Relaxed structures from a DFT study of O on C's site next to S on C's site in SiC (P63mc); 4H polytype

They can include metastable forms, forms that only their symmetry keeps from distorting, and reference structures, such as a clean host or a free molecule. Many lattices were held, and may come from another functional. Learned potentials proposed many of the starting structures, and made any amorphous part.

A supercell with the defect (46 C, 1 O, 1 S and 48 Si atoms, charge +2), relaxed in r2SCAN:
96
Lattice="9.2337 5.3311 0 -9.2337 5.3311 0 0 5.3311 10.0772" pbc="T T T"
Si -4.603 2.703 0.01
Si -6.165 5.316 0.015
Si 3.108 5.336 0.001
Si -4.618 7.979 0.005
O -2.573 5.347 1.575
C -1.536 2.673 1.871
C 1.518 2.682 1.878
C -6.292 5.332 1.889
C 0.088 5.309 1.866
C 3.126 5.346 1.893
C 6.126 5.376 1.888
S -1.629 7.921 1.888
C -4.665 7.961 1.884
C 1.567 7.997 1.885
C 4.644 8.126 1.909
C -0.027 10.675 1.884
Si 0.004 1.794 2.519
Si -1.403 4.408 2.476
Si 1.606 4.432 2.522
Si 4.627 4.423 2.533
Si -6.234 7.097 2.515
Si 3.133 7.142 2.533
Si 6.134 7.175 2.532
Si 1.482 9.764 2.536
Si 0.211 6.992 2.59
Si -1.573 9.994 2.596
Si -4.791 4.575 2.682
Si -3.568 6.655 2.655
C 1.54 4.432 4.412
C -1.567 4.455 4.354
C -6.171 7.088 4.412
C -3.104 7.051 4.428
C 0.015 7.094 4.423
C 3.074 7.093 4.421
C 6.141 7.109 4.421
C -4.619 9.754 4.419
C -1.554 9.778 4.429
C 1.518 9.761 4.421
C -0.008 12.436 4.407
C 4.555 9.729 4.53
Si -0.002 5.318 5.034
Si 3.077 5.32 5.046
Si -7.698 7.988 5.037
Si -4.638 7.982 5.048
Si -1.554 7.975 5.013
Si 7.683 7.998 5.014
Si -3.103 10.663 5.047
Si 0.004 10.661 5.043
Si -3.112 5.294 5.078
Si 1.551 7.996 5.059
Si 4.593 7.965 5.083
Si 3.042 10.654 5.087
C 0.002 5.331 6.911
C -4.616 7.99 6.928
C -1.536 7.985 6.899
C 1.545 7.992 6.933
C -6.149 10.657 6.938
C -3.076 10.655 6.925
C 0.017 10.656 6.91
C 6.158 10.652 6.945
C -1.536 13.342 6.907
C 1.548 13.322 6.919
C 4.613 7.968 6.963
C 3.074 10.662 6.957
Si -1.535 6.214 7.546
Si -3.071 8.87 7.531
Si 0.003 8.879 7.538
Si 6.137 8.885 7.539
Si -1.517 11.544 7.479
Si 0.025 14.226 7.516
Si 1.545 6.219 7.554
Si -6.152 8.883 7.558
Si 3.079 8.882 7.572
Si -4.612 11.532 7.58
Si 1.547 11.553 7.559
Si 4.616 11.554 7.569
C -1.527 6.22 9.441
C 1.549 6.224 9.449
C -3.05 8.882 9.434
C 0.01 8.888 9.436
C 6.143 8.896 9.438
C -1.48 11.552 9.36
C 1.568 11.556 9.449
C 0.033 14.233 9.421
C -6.148 8.888 9.452
C 3.092 8.884 9.463
C -4.576 11.517 9.511
C 4.634 11.576 9.467
Si -1.522 13.337 9.787
Si -2.978 10.648 9.939
Si 0.054 10.66 10.037
Si 0.006 5.344 10.061
Si -1.517 7.99 10.052
Si 1.547 8 10.065
Si 6.164 10.682 10.066
Si 1.562 13.322 10.064

A supercell with the defect (46 C, 1 O, 1 S and 48 Si atoms, charge +2), relaxed in HSE06:
96
Lattice="9.2337 5.3311 0 -9.2337 5.3311 0 0 5.3311 10.0772" pbc="T T T"
Si -4.603 2.703 0.01
Si -6.166 5.316 0.015
Si 3.108 5.336 0.001
Si -4.617 7.979 0.004
O -2.574 5.36 1.581
C -1.537 2.675 1.871
C 1.518 2.683 1.877
C -6.294 5.331 1.889
C 0.088 5.31 1.865
C 3.127 5.346 1.893
C 6.126 5.376 1.888
S -1.626 7.926 1.888
C -4.663 7.956 1.884
C 1.569 7.997 1.885
C 4.644 8.127 1.91
C -0.028 10.678 1.883
Si 0.004 1.797 2.519
Si -1.405 4.412 2.476
Si 1.606 4.432 2.522
Si 4.629 4.42 2.533
Si -6.235 7.096 2.514
Si 3.134 7.141 2.532
Si 6.133 7.175 2.532
Si 1.48 9.765 2.536
Si 0.211 6.994 2.589
Si -1.572 9.996 2.596
Si -4.797 4.571 2.685
Si -3.574 6.643 2.655
C 1.54 4.431 4.412
C -1.568 4.455 4.355
C -3.104 7.047 4.424
C -6.17 7.086 4.41
C 0.015 7.094 4.422
C 3.074 7.091 4.421
C 6.141 7.109 4.421
C -4.619 9.752 4.418
C -1.554 9.777 4.43
C 1.518 9.76 4.421
C -0.008 12.436 4.407
C 4.554 9.727 4.532
Si -0.002 5.318 5.033
Si 3.077 5.319 5.046
Si -7.697 7.987 5.036
Si -4.637 7.98 5.046
Si -1.554 7.973 5.01
Si 7.683 7.998 5.015
Si -3.102 10.662 5.047
Si 0.004 10.66 5.043
Si -3.113 5.292 5.08
Si 1.551 7.995 5.058
Si 4.592 7.963 5.085
Si 3.041 10.653 5.087
C 0.002 5.331 6.91
C -4.615 7.989 6.927
C -1.537 7.984 6.898
C 1.546 7.992 6.933
C -6.149 10.656 6.937
C -3.076 10.656 6.926
C 0.017 10.655 6.911
C 6.158 10.652 6.946
C -1.536 13.342 6.909
C 1.549 13.322 6.918
C 4.612 7.968 6.964
C 3.074 10.662 6.958
Si -1.535 6.214 7.546
Si -3.071 8.871 7.532
Si 0.003 8.879 7.537
Si 6.137 8.884 7.54
Si -1.516 11.543 7.48
Si 0.026 14.226 7.515
Si 1.546 6.218 7.553
Si -6.151 8.882 7.557
Si 3.079 8.882 7.572
Si -4.612 11.531 7.581
Si 1.547 11.553 7.559
Si 4.616 11.555 7.569
C -1.527 6.221 9.441
C 1.55 6.225 9.448
C -3.049 8.883 9.436
C 0.01 8.888 9.435
C 6.143 8.896 9.439
C -1.479 11.553 9.361
C 1.569 11.556 9.449
C 0.035 14.234 9.42
C -6.147 8.889 9.451
C 3.092 8.884 9.463
C -4.577 11.517 9.512
C 4.634 11.577 9.467
Si -1.52 13.339 9.786
Si -2.978 10.65 9.941
Si 0.054 10.661 10.037
Si 0.007 5.345 10.06
Si -1.517 7.99 10.052
Si 1.547 8.001 10.064
Si 6.164 10.683 10.066
Si 1.562 13.323 10.063

A supercell with the defect (46 C, 1 O, 1 S and 48 Si atoms, charge +2), relaxed in PBEsol:
96
Lattice="9.2337 5.3311 0 -9.2337 5.3311 0 0 5.3311 10.0772" pbc="T T T"
Si -4.604 2.701 0.008
Si -6.165 5.316 0.013
Si 3.108 5.336 0.001
Si -4.618 7.981 0.003
O -2.588 5.334 1.579
C -1.537 2.667 1.871
C 1.517 2.683 1.877
C -6.287 5.332 1.886
C 0.085 5.308 1.864
C 3.126 5.351 1.893
C 6.123 5.377 1.887
S -1.643 7.913 1.893
C -4.666 7.969 1.883
C 1.568 7.999 1.883
C 4.645 8.129 1.907
C -0.025 10.673 1.882
Si 0.005 1.792 2.52
Si -1.403 4.403 2.48
Si 1.607 4.434 2.523
Si 4.626 4.425 2.533
Si -6.231 7.098 2.514
Si 3.134 7.145 2.531
Si 6.134 7.172 2.532
Si 1.483 9.763 2.536
Si 0.211 6.992 2.591
Si -1.575 9.994 2.598
Si -4.785 4.569 2.677
Si -3.569 6.665 2.66
C 1.54 4.432 4.412
C -1.567 4.455 4.356
C -6.167 7.088 4.409
C -3.101 7.056 4.431
C 0.015 7.095 4.425
C 3.074 7.093 4.419
C 6.142 7.108 4.421
C -4.62 9.755 4.418
C -1.553 9.778 4.433
C 1.52 9.761 4.42
C -0.008 12.435 4.408
C 4.559 9.729 4.527
Si -0.003 5.318 5.034
Si 3.077 5.321 5.046
Si -7.697 7.988 5.036
Si -4.637 7.984 5.048
Si -1.552 7.976 5.014
Si 7.683 7.999 5.015
Si -3.103 10.663 5.048
Si 0.005 10.661 5.043
Si -3.111 5.295 5.079
Si 1.552 7.997 5.059
Si 4.593 7.963 5.084
Si 3.043 10.655 5.083
C 0.003 5.331 6.911
C -4.617 7.99 6.927
C -1.534 7.985 6.9
C 1.546 7.993 6.933
C -6.149 10.657 6.938
C -3.077 10.655 6.927
C 0.018 10.655 6.911
C 6.158 10.653 6.946
C -1.536 13.343 6.91
C 1.549 13.322 6.918
C 4.613 7.968 6.964
C 3.075 10.662 6.956
Si -1.535 6.214 7.547
Si -3.071 8.869 7.531
Si 0.003 8.879 7.539
Si 6.137 8.885 7.54
Si -1.517 11.544 7.479
Si 0.025 14.226 7.516
Si 1.545 6.219 7.553
Si -6.152 8.883 7.557
Si 3.079 8.883 7.571
Si -4.612 11.531 7.582
Si 1.547 11.553 7.559
Si 4.616 11.555 7.569
C -1.527 6.219 9.441
C 1.55 6.225 9.449
C -3.05 8.877 9.432
C 0.01 8.887 9.436
C 6.141 8.897 9.439
C -1.48 11.55 9.361
C 1.569 11.555 9.448
C 0.036 14.233 9.422
C -6.147 8.888 9.45
C 3.091 8.885 9.462
C -4.578 11.517 9.511
C 4.633 11.577 9.467
Si -1.522 13.337 9.785
Si -2.982 10.645 9.934
Si 0.052 10.66 10.038
Si 0.008 5.343 10.061
Si -1.517 7.988 10.053
Si 1.547 8.001 10.064
Si 6.164 10.682 10.066
Si 1.562 13.322 10.063

A supercell with the defect (46 C, 1 O, 1 S and 48 Si atoms, charge +2), relaxed in RPBE:
96
Lattice="9.2337 5.3311 0 -9.2337 5.3311 0 0 5.3311 10.0772" pbc="T T T"
Si -4.604 2.701 0.009
Si -6.165 5.316 0.012
Si 3.108 5.336 0.001
Si -4.618 7.981 0.003
O -2.595 5.326 1.58
C -1.536 2.666 1.871
C 1.518 2.683 1.877
C -6.288 5.332 1.884
C 0.085 5.308 1.864
C 3.126 5.352 1.893
C 6.123 5.377 1.887
S -1.642 7.914 1.893
C -4.665 7.971 1.883
C 1.568 7.999 1.882
C 4.646 8.132 1.908
C -0.025 10.672 1.882
Si 0.005 1.791 2.52
Si -1.402 4.401 2.481
Si 1.607 4.434 2.523
Si 4.626 4.427 2.533
Si -6.23 7.097 2.513
Si 3.135 7.146 2.531
Si 6.134 7.173 2.532
Si 1.484 9.763 2.536
Si 0.211 6.993 2.591
Si -1.574 9.994 2.597
Si -4.784 4.575 2.678
Si -3.577 6.666 2.666
C 1.54 4.432 4.412
C -1.567 4.455 4.356
C -6.167 7.088 4.409
C -3.1 7.058 4.433
C 0.015 7.096 4.425
C 3.074 7.093 4.419
C 6.142 7.108 4.421
C -4.619 9.755 4.418
C -1.552 9.778 4.433
C 1.521 9.761 4.42
C -0.007 12.436 4.408
C 4.56 9.728 4.528
Si -0.002 5.318 5.034
Si 3.077 5.32 5.046
Si -7.697 7.988 5.035
Si -4.637 7.984 5.049
Si -1.551 7.977 5.014
Si 7.683 7.999 5.015
Si -3.103 10.663 5.048
Si 0.005 10.661 5.043
Si -3.111 5.295 5.078
Si 1.552 7.997 5.059
Si 4.594 7.962 5.084
Si 3.044 10.655 5.084
C 0.003 5.331 6.911
C -4.617 7.99 6.928
C -1.534 7.985 6.9
C 1.546 7.993 6.933
C -6.149 10.657 6.937
C -3.077 10.655 6.927
C 0.018 10.655 6.911
C 6.158 10.653 6.946
C -1.536 13.343 6.91
C 1.549 13.322 6.918
C 4.613 7.968 6.964
C 3.075 10.662 6.956
Si -1.534 6.214 7.547
Si -3.071 8.868 7.53
Si 0.003 8.879 7.539
Si 6.137 8.885 7.54
Si -1.517 11.544 7.479
Si 0.025 14.226 7.517
Si 1.545 6.219 7.553
Si -6.152 8.883 7.557
Si 3.079 8.883 7.572
Si -4.613 11.531 7.582
Si 1.547 11.553 7.559
Si 4.616 11.555 7.569
C -1.527 6.219 9.441
C 1.55 6.225 9.448
C -3.051 8.876 9.431
C 0.01 8.887 9.436
C 6.141 8.898 9.439
C -1.48 11.55 9.361
C 1.568 11.555 9.448
C 0.036 14.233 9.422
C -6.147 8.888 9.45
C 3.091 8.885 9.462
C -4.579 11.517 9.51
C 4.633 11.577 9.467
Si -1.522 13.337 9.785
Si -2.983 10.644 9.93
Si 0.052 10.659 10.038
Si 0.008 5.343 10.061
Si -1.517 7.988 10.053
Si 1.547 8.001 10.064
Si 6.163 10.682 10.066
Si 1.562 13.322 10.063
